Relaxed structures: F-43m ZnS(110) on I41/amd HfSiO4(101)

3 cells of ZnS(110) on 2 of HfSiO4(101), with [1-1-2] along [010]; the film is strained by −0.3% and −4.7% in the plane and +2.0% along its normal. The learned potential PET-MAD placed the film on the substrate, for up to three pairs of terminations. DFT then relaxed up to 6 Å on each side of the interface, with the rest of the substrate held and the rest of the film rigid, and the same atoms of each slab alone.

The strained slab of F-43m ZnS(110) alone (30 S and 30 Zn atoms), relaxed in r2SCAN+rVV10:
60
Lattice="-3.8999 5.2712 0 -7.1246 -5.2712 0 0 0 32" pbc="T T F"
S -5.925 -2.188 7.136
S -4.849 1.326 7.136
S -3.775 4.841 7.136
Zn -4.336 -0.752 7.732
Zn -9.31 1.005 7.732
Zn -3.26 2.762 7.733
Zn -6.989 -1.785 9.135
Zn -0.94 -0.028 9.135
Zn -5.914 1.73 9.135
S -2.796 -1.363 9.264
S -7.77 0.394 9.265
S -1.721 2.151 9.264
S -5.844 -2.23 11.141
S -4.769 1.284 11.141
S -3.694 4.799 11.141
Zn -3.99 -0.888 11.193
Zn -8.964 0.869 11.193
Zn -2.915 2.627 11.193
Zn -7.002 -1.779 13.099
S -2.798 -1.364 13.099
Zn -0.953 -0.022 13.099
S -7.773 0.393 13.099
Zn -5.927 1.735 13.099
S -1.723 2.15 13.099
S -5.823 -2.242 15.035
Zn -3.977 -0.901 15.035
Zn -8.952 0.857 15.035
S -4.748 1.272 15.035
Zn -2.902 2.614 15.035
S -3.673 4.786 15.035
Zn -7.002 -1.779 16.971
S -2.798 -1.364 16.971
Zn -0.953 -0.022 16.971
S -7.773 0.393 16.971
Zn -5.927 1.735 16.971
S -1.723 2.15 16.971
S -5.823 -2.242 18.907
Zn -3.977 -0.901 18.907
Zn -8.952 0.857 18.907
S -4.748 1.272 18.907
Zn -2.902 2.614 18.907
S -3.673 4.786 18.907
Zn -7.014 -1.769 20.808
Zn -0.964 -0.012 20.808
Zn -5.939 1.745 20.808
S -2.817 -1.355 20.866
S -7.792 0.402 20.866
S -1.742 2.159 20.866
S -5.818 -2.247 22.737
S -4.743 1.267 22.737
S -3.668 4.781 22.737
Zn -3.963 -0.911 22.868
Zn -8.938 0.847 22.868
Zn -2.888 2.604 22.868
Zn -7.353 -1.632 24.267
Zn -1.303 0.126 24.267
Zn -6.278 1.883 24.267
S -2.891 -1.311 24.864
S -7.866 0.446 24.864
S -1.816 2.203 24.864
